Relaxed surfaces of KSn2Sb2 (C2/m)

Miller indices refer to the conventional cell with roughly a = 7.7 Å, b = 4.2 Å, c = 10.6 Å, beta = 103.3°. A slab's termination, or an adsorbate's site, needn't be the most stable one. Unless it was free, the lattice is the bulk crystal's, which may come from another functional.

A (311) slab (6 K, 12 Sb and 12 Sn atoms), relaxed in r2SCAN+rVV10 with the first 12 atoms held:
30
Lattice="7.3736 0 0 2.3195 11.1327 0 0 0 27.4663" pbc="T T F"
Sb 4.866 2.376 11.584
Sb 8.628 7.923 11.831
Sn 2.365 3.747 12.072
K 6.12 10.299 12.72
Sn 7.555 5.72 13.368
Sb 1.292 1.543 13.61
Sb 5.055 7.09 13.857
Sn 6.166 2.913 14.098
K 2.547 9.466 14.746
Sn 3.982 4.886 15.394
Sb 5.093 0.71 15.635
Sb 1.482 6.256 15.882
Sb 2.899 7.691 7.816
K 3.82 1.039 8.462
Sn 3.635 5.131 8.907
Sn 7.552 7.245 9.26
Sb 1.363 3.285 9.384
Sb 4.94 8.818 9.526
Sn 6.368 4.624 10.4
K 0.143 0.037 10.626
Sn 3.807 6.805 11.327
Sn 2.54 1.827 16.139
K 6.205 8.596 16.84
Sn 7.353 4.009 17.066
Sb 3.727 10.947 17.941
Sb 4.985 5.347 18.082
Sn 6.169 1.388 18.207
Sn 2.712 3.502 18.559
K 2.528 7.594 19.004
Sb 3.448 0.942 19.651

A (31-4) slab (6 K, 12 Sb and 12 Sn atoms), relaxed in r2SCAN+rVV10 with the first 10 atoms held:
30
Lattice="7.3736 0 0 -0.799 12.2924 0 0 0 25.6758" pbc="T T F"
Sn 6.62 9.242 11.449
Sb 6.536 1.511 11.54
K 0.455 4.787 11.921
Sb 1.747 8.063 12.301
Sn 1.663 0.332 12.392
Sn 3.047 10.438 13.283
Sb 2.963 2.707 13.375
K 4.255 5.983 13.755
Sb 5.548 9.259 14.136
Sn 5.463 1.528 14.227
Sn 4.6 8.063 7.738
Sb 5.371 10.923 7.839
K -0.016 2.033 8.1
Sb 0.47 5.892 8.622
Sn 0.471 10.383 9.089
Sn 2.173 8.017 9.382
Sb 2.734 0.443 9.69
K 3.695 3.894 9.959
Sb 5.608 6.867 10.187
Sn 4.385 11.425 10.543
Sn -0.474 11.637 15.132
Sb 6.475 3.903 15.489
K 1.015 6.876 15.717
Sb 1.976 10.327 15.986
Sn 2.537 2.753 16.293
Sn 4.239 0.387 16.587
Sb 4.239 4.878 17.054
K 4.725 8.737 17.576
Sb 5.913 12.139 17.837
Sn 0.11 2.707 17.938

A (31-2) slab (6 K, 12 Sb and 12 Sn atoms), relaxed in r2SCAN+rVV10 with the first 12 atoms held:
30
Lattice="7.3736 0 0 -1.0263 10.5571 0 0 0 28.3002" pbc="T T F"
Sn 4.21 7.67 11.976
Sn 6.393 5.31 12.052
Sb 1.52 3.909 12.441
K 4.028 1.454 13.082
Sb 5.509 9.556 13.723
Sn 0.636 8.154 14.112
Sn 2.82 5.795 14.188
Sb 5.32 4.393 14.577
K 0.455 1.938 15.218
Sb 1.936 10.04 15.859
Sn 4.437 8.639 16.248
Sn 6.62 6.279 16.324
Sn 4.559 5.344 8.133
Sb -0.261 3.48 8.225
K 4.253 0.453 8.525
Sb 5.198 8.048 9.187
Sn 1.888 4.818 9.648
Sn 0.296 7.198 10.216
Sb 5.142 3.447 10.314
K 0.245 0.884 10.819
Sb 1.757 9.185 11.577
Sb 1.699 4.764 16.723
K 4.237 2.508 17.481
Sb 5.688 10.502 17.987
Sn 3.16 6.751 18.084
Sn 1.568 9.131 18.652
Sb 5.632 5.901 19.113
K 0.229 2.938 19.775
Sb 3.717 10.469 20.075
Sn 6.271 8.605 20.168

A (11-4) slab (6 K, 12 Sb and 12 Sn atoms), relaxed in r2SCAN+rVV10:
30
Lattice="4.3865 0 0 -1.3431 17.0428 0 0 0 30.1756" pbc="T T F"
Sb 0.813 10.901 7.876
Sn 3.01 12.48 8.461
K 2.91 8.391 9.321
Sn 0.87 16.162 9.77
Sb 3.045 14.357 10.528
Sb 0.677 6.11 10.817
K 0.811 11.67 11.62
Sn 2.895 4.522 11.753
Sn 0.074 1.907 12.396
Sb 2.278 0.017 12.555
Sb 2.977 9.149 12.909
Sn 0.784 7.328 13.473
K 3.117 14.703 14.068
Sn 2.525 4.83 14.696
Sb 0.342 2.988 15.054
Sb 0.909 12.245 15.121
Sn 3.113 10.402 15.48
K 2.521 0.53 16.108
Sn 0.468 7.904 16.703
Sb 2.661 6.084 17.267
Sb -1.027 15.216 17.621
Sn 1.178 13.326 17.78
Sn 2.743 10.711 18.422
K 0.44 3.562 18.556
Sb 0.574 9.123 19.358
Sb 2.593 0.875 19.648
Sn -0.961 16.113 20.406
K 2.728 6.842 20.854
Sn 2.628 2.753 21.715
Sb 0.439 4.332 22.3

A (11-2) slab (5 K, 10 Sb and 10 Sn atoms), relaxed in r2SCAN+rVV10:
25
Lattice="4.3865 0 0 -1.7252 12.0274 0 0 0 28.7662" pbc="T T F"
Sb -0.043 4.745 7.379
K 2.443 1.733 7.747
Sb -1.286 10.882 8.203
Sn 2.126 6.239 8.32
Sn 0.951 9.07 8.56
K 0.41 3.757 10.97
Sb 2.603 6.526 11.119
Sn -1.274 11.148 11.13
Sb 2.633 0.996 11.343
Sn 0.406 8.41 11.403
Sn 2.72 0.978 14.24
Sb 0.62 8.555 14.249
K 2.766 5.71 14.383
Sb 0.527 2.865 14.517
Sn 2.813 10.442 14.526
Sn 0.741 3.01 17.363
Sb -1.487 10.425 17.423
Sn 2.42 0.272 17.636
Sb 2.93 4.895 17.647
K 0.737 7.664 17.797
Sn 0.195 2.351 20.206
Sn 3.407 5.182 20.447
Sb 2.432 0.538 20.564
K -1.296 9.687 21.019
Sb 1.189 6.675 21.387

A (111) slab (5 K, 10 Sb and 10 Sn atoms), relaxed in r2SCAN+rVV10 with the first 11 atoms held:
25
Lattice="4.3865 0 0 -0.1052 11.3713 0 0 0 31.2685" pbc="T T F"
K 0 0 12.301
Sn 1.974 4.169 12.806
Sb 0.106 8.014 13.488
Sb 2.173 1.795 14.447
Sn 0.306 5.639 15.129
K 2.279 9.808 15.634
Sn 4.358 2.605 16.14
Sb 2.491 6.45 16.821
Sb 0.171 0.231 17.781
Sn 2.69 4.076 18.462
K 0.277 8.245 18.968
Sn 4.052 8.491 8.259
K 3.554 1.034 8.391
Sb 1.283 4.07 8.457
Sn 3.454 5.746 9.375
Sb 1.882 9.506 9.903
Sb 4.336 3.302 10.989
Sn 2.287 7.261 11.799
Sn 2.376 0.984 19.469
Sb 0.328 4.943 20.28
Sb 2.676 10.11 21.366
Sn 1.21 2.499 21.894
Sb 3.38 4.175 22.812
K 1.109 7.211 22.877
Sn 0.506 11.125 23.01

A (203) slab (6 K, 12 Sb and 12 Sn atoms), relaxed in r2SCAN+rVV10:
30
Lattice="4.191 0 0 -2.0955 17.3454 0 0 0 30.1565" pbc="T T F"
Sb 0 13.617 7.866
Sn 2.096 15.272 8.442
K 2.096 11.069 9.319
Sn 2.096 1.665 9.76
Sb 2.096 17.138 10.522
Sb 0 8.677 10.768
K 0 14.364 11.609
Sn 2.096 7.011 11.722
Sn 0 4.519 12.377
Sb 2.096 2.545 12.549
Sb 2.096 11.768 12.9
Sn 0 9.861 13.444
K 0 0.106 14.056
Sn 2.096 7.445 14.683
Sb 0 5.538 15.071
Sb 0 14.909 15.086
Sn 2.096 13.001 15.473
K 2.096 2.995 16.101
Sn 0 10.586 16.713
Sb 2.096 8.679 17.256
Sb 0 0.557 17.608
Sn 0 15.927 17.779
Sn 2.096 13.436 18.435
K 0 6.083 18.548
Sb 0 11.77 19.388
Sb 2.096 3.309 19.634
Sn 0 1.437 20.397
K 2.096 9.378 20.837
Sn 2.096 5.175 21.715
Sb 0 6.83 22.291

A (203) slab (9 K, 18 Sb and 18 Sn atoms), relaxed in r2SCAN+rVV10:
45
Lattice="4.191 0 0 -2.0955 17.3454 0 0 0 37.0184" pbc="T T F"
Sb 0 13.719 7.853
Sn 2.096 15.35 8.488
K 2.096 11.118 9.285
Sn 2.096 1.761 9.86
Sb 0 8.64 10.637
Sb 2.096 17.213 10.566
Sn 2.096 7.026 11.668
K 0 14.444 11.658
Sn 0 4.553 12.427
Sb 2.096 2.581 12.668
Sb 2.096 11.845 12.757
Sn 0 9.924 13.264
K 0 0.094 14.101
Sn 2.096 7.563 14.619
Sb 0 5.656 15.082
Sb 0 14.844 15.182
Sn 2.096 12.88 15.423
K 2.096 3.095 16.245
Sn 0 10.803 16.741
Sb 2.096 8.853 17.179
Sb 0 0.544 17.591
Sn 0 15.906 17.857
K 0 6.203 18.509
Sn 2.096 13.844 19.161
Sb 0 11.861 19.427
Sb 2.096 3.552 19.839
Sn 0 1.602 20.278
K 2.096 9.31 20.774
Sn 0 16.871 21.595
Sb 2.096 14.906 21.836
Sb 0 6.749 21.936
Sn 2.096 4.842 22.399
K 0 12.311 22.918
Sn 0 2.481 23.755
Sb 2.096 0.56 24.261
Sb 2.096 9.824 24.351
Sn 0 7.852 24.592
Sn 2.096 5.379 25.35
K 2.096 15.306 25.36
Sb 0 3.765 26.382
Sb 0 12.538 26.452
Sn 2.096 10.645 27.158
K 2.096 1.287 27.734
Sn 0 14.4 28.53
Sb 2.096 16.032 29.166

A (11-3) slab (6 K, 12 Sb and 12 Sn atoms), relaxed in r2SCAN+rVV10:
30
Lattice="4.3865 0 0 0.6591 14.2829 0 0 0 30.9432" pbc="T T F"
Sb 2.855 7.413 7.512
Sn 0.669 8.92 8.26
K 0.495 4.747 8.61
Sb 2.604 2.279 9.677
Sn 0.408 0.555 10.3
Sn 2.964 12.263 10.399
Sb 0.761 10.331 10.677
K 2.859 7.543 11.33
Sb 0.609 4.964 12.279
Sn 2.808 3.084 12.491
Sb 3.035 12.768 13.245
Sn 0.163 0.383 13.257
K 0.766 10.13 14.194
Sb 2.885 7.474 14.952
Sn 0.682 5.581 15.107
Sn 2.572 3.104 15.836
Sb 0.369 1.211 15.991
K 3.146 12.837 16.749
Sn 3.091 8.302 17.686
Sb 0.878 10.199 17.698
Sn 0.446 5.601 18.452
Sb 2.645 3.721 18.664
K 0.395 1.141 19.613
Sb 3.152 12.637 20.267
Sn 0.949 10.705 20.544
Sn 2.846 8.129 20.644
Sb 0.65 6.405 21.266
K 2.758 3.938 22.334
Sn 3.244 14.048 22.683
Sb 0.399 1.272 23.431

A (131) slab (16 K, 32 Sb and 32 Sn atoms), relaxed in r2SCAN+rVV10 with the first 30 atoms held:
80
Lattice="11.749 0 0 3.6104 20.9042 0 0 0 26.3922" pbc="T T F"
Sb 7.703 8.504 11.36
Sb 9.508 18.956 11.36
Sn 9.794 4.725 11.637
Sn 11.599 15.177 11.637
K 0.748 0.711 11.842
K 2.553 11.163 11.842
Sn 5.255 7.15 12.047
Sn 7.06 17.602 12.047
Sb 7.346 3.37 12.324
Sb 9.152 13.822 12.324
Sb 11.868 8.741 12.714
Sb 13.673 19.193 12.714
Sn 2.21 4.962 12.991
Sn 4.016 15.414 12.991
K 4.913 0.948 13.196
K 6.718 11.4 13.196
Sn 9.421 7.387 13.401
Sn 11.226 17.839 13.401
Sb 11.512 3.607 13.678
Sb 13.317 14.059 13.678
Sb 4.285 8.978 14.068
Sb 6.09 19.43 14.068
Sn 6.376 5.199 14.345
Sn 8.181 15.651 14.345
K 9.079 1.185 14.55
K 10.884 11.637 14.55
Sn 1.837 7.624 14.755
Sn 3.642 18.076 14.755
Sb 3.928 3.844 15.032
Sb 5.734 14.296 15.032
K 15.119 20.723 7.692
Sb 7.896 4.29 8.217
Sb 9.758 14.776 8.182
Sb 11.073 7.741 8.304
Sb 12.826 18.254 8.318
Sn 3.543 5.192 8.416
Sn 14.121 15.642 8.444
Sn 5.386 15.718 8.41
Sn 12.292 5.131 8.467
K 5.648 10.515 9.004
K 4.11 0.12 9.136
Sb 10.341 3.106 9.158
Sb 12.177 13.636 9.182
Sn 8.877 6.611 9.598
Sn 10.67 17.07 9.62
Sb 3.5 7.828 9.746
Sb 5.337 18.398 9.722
K 10.237 10.796 10.139
Sn 7.619 15.065 10.349
K 8.309 0.432 10.372
Sn 5.792 4.615 10.38
Sb 3.146 3.26 10.694
Sn 12.753 6.922 10.744
Sb 4.953 13.747 10.664
Sn 14.592 17.424 10.719
Sn 10.627 5.427 15.649
Sb 8.486 9.088 15.698
Sn 12.399 15.829 15.673
Sb 10.289 19.506 15.728
Sn 5.84 7.734 16.012
K 3.322 11.916 16.02
Sn 7.623 18.188 16.043
K 1.394 1.552 16.253
Sb 8.131 4.52 16.646
Sb 9.905 14.855 16.67
Sn 2.754 5.738 16.794
Sn 4.571 16.183 16.772
Sb 13.039 9.242 17.234
Sb 14.813 19.616 17.21
K 7.521 12.228 17.257
K 5.983 1.833 17.388
Sn 11.089 7.218 17.925
Sn 12.87 17.611 17.948
Sn 8.088 7.156 17.976
Sn 9.855 17.535 17.982
Sb 12.307 4.608 18.088
Sb 14.164 14.999 18.074
Sb 3.735 8.059 18.175
Sb 5.484 18.477 18.211
K 11.872 12.53 18.7

A (113) slab (12 K, 24 Sb and 24 Sn atoms), relaxed in r2SCAN+rVV10:
60
Lattice="8.7729 0 0 -0.4873 15.9572 0 0 0 29.8132" pbc="T T F"
K -0.038 1.529 7.892
Sn 0.12 10.856 8.141
Sn 4.432 10.819 8.186
Sb 3.231 2.691 8.631
Sb 7.501 4.957 8.608
Sb 6.688 9.691 9.435
Sb 2.26 9.749 9.61
K 2.228 13.33 10.023
Sn 5.651 3.328 10.109
Sn 1.243 4.276 10.054
K 6.516 13.327 10.054
Sn 2.227 6.956 10.412
Sb 2.354 0.667 10.484
Sb 6.637 0.729 10.518
Sn 6.851 7.036 10.51
Sb 4.523 6.814 12.136
K 4.47 10.36 12.337
Sn 0.111 0.968 12.416
Sb 0.157 7.042 12.428
K 0.033 10.532 12.366
Sn 4.505 0.68 12.513
Sn 4.625 3.969 12.827
Sb -0.15 14.011 12.776
Sn 0.182 4.091 12.877
Sb 4.221 13.796 12.873
Sb 2.405 4.028 14.664
Sb 6.739 4.032 14.737
Sn 2.003 13.886 14.737
Sn 6.453 13.898 14.726
K 2.411 7.531 14.906
K 6.534 7.505 14.907
Sn 2.492 1.138 15.087
Sn 6.941 1.15 15.076
Sb 2.206 11.004 15.076
Sb 6.54 11.008 15.149
Sb 4.724 1.24 16.94
Sn -0.01 10.945 16.936
Sb 0.322 1.026 17.037
Sn 4.319 11.067 16.986
Sn 4.44 14.356 17.3
K 0.139 4.505 17.447
Sb 0.015 7.994 17.385
Sn 0.061 14.069 17.397
K 4.475 4.676 17.476
Sb 4.422 8.222 17.677
Sn 2.094 8 19.304
Sb 2.308 14.307 19.295
Sb 6.59 14.369 19.329
Sn 6.717 8.08 19.401
Sn 3.294 11.708 19.705
K 2.428 1.709 19.759
K 6.717 1.707 19.79
Sn 7.702 10.761 19.759
Sb 6.684 5.288 20.203
Sb 2.257 5.345 20.378
Sb 1.443 10.079 21.205
Sb 5.713 12.345 21.183
Sn 4.512 4.217 21.628
Sn 0.051 4.181 21.673
K 0.21 13.508 21.921

A (201) slab (5 K, 10 Sb and 10 Sn atoms), relaxed in r2SCAN+rVV10:
25
Lattice="4.191 0 0 -2.0955 12.0453 0 0 0 29.2892" pbc="T T F"
Sb 0 0.816 7.709
K 0 9.969 7.884
Sb 2.096 7.136 8.264
Sn 2.096 2.481 8.507
Sn 0 5.221 8.598
K 0 0.027 11.237
Sn 2.096 7.319 11.165
Sb 2.096 2.835 11.355
Sb 0 9.266 11.515
Sn 0 4.783 11.59
Sn 0 9.208 14.384
Sb 0 4.898 14.462
K 2.096 2 14.645
Sb 2.096 11.148 14.827
Sn 2.096 6.838 14.905
Sn 2.096 11.262 17.7
Sb 2.096 6.78 17.775
Sb 2.096 1.165 17.934
K 0 3.973 18.052
Sn 0 8.727 18.125
Sn 2.096 10.825 20.691
Sn 2.096 1.52 20.782
Sb 0 8.91 21.025
K 2.096 6.077 21.405
Sb 0 3.184 21.58

A (001) slab (2 K, 4 Sb and 4 Sn atoms), relaxed in r2SCAN+rVV10:
10
Lattice="4.191 0 0 -2.0955 3.8535 0 0 0 33.8334" pbc="T T F"
Sn 0 2.732 7.879
Sb 2.096 1.39 9.305
K 0 0.018 11.766
Sb 0 2.482 14.305
Sn 2.096 1.115 15.755
Sn 0 0.34 18.079
Sb 0 2.826 19.529
K 2.096 1.437 22.068
Sb 0 0.065 24.528
Sn 0 2.576 25.955
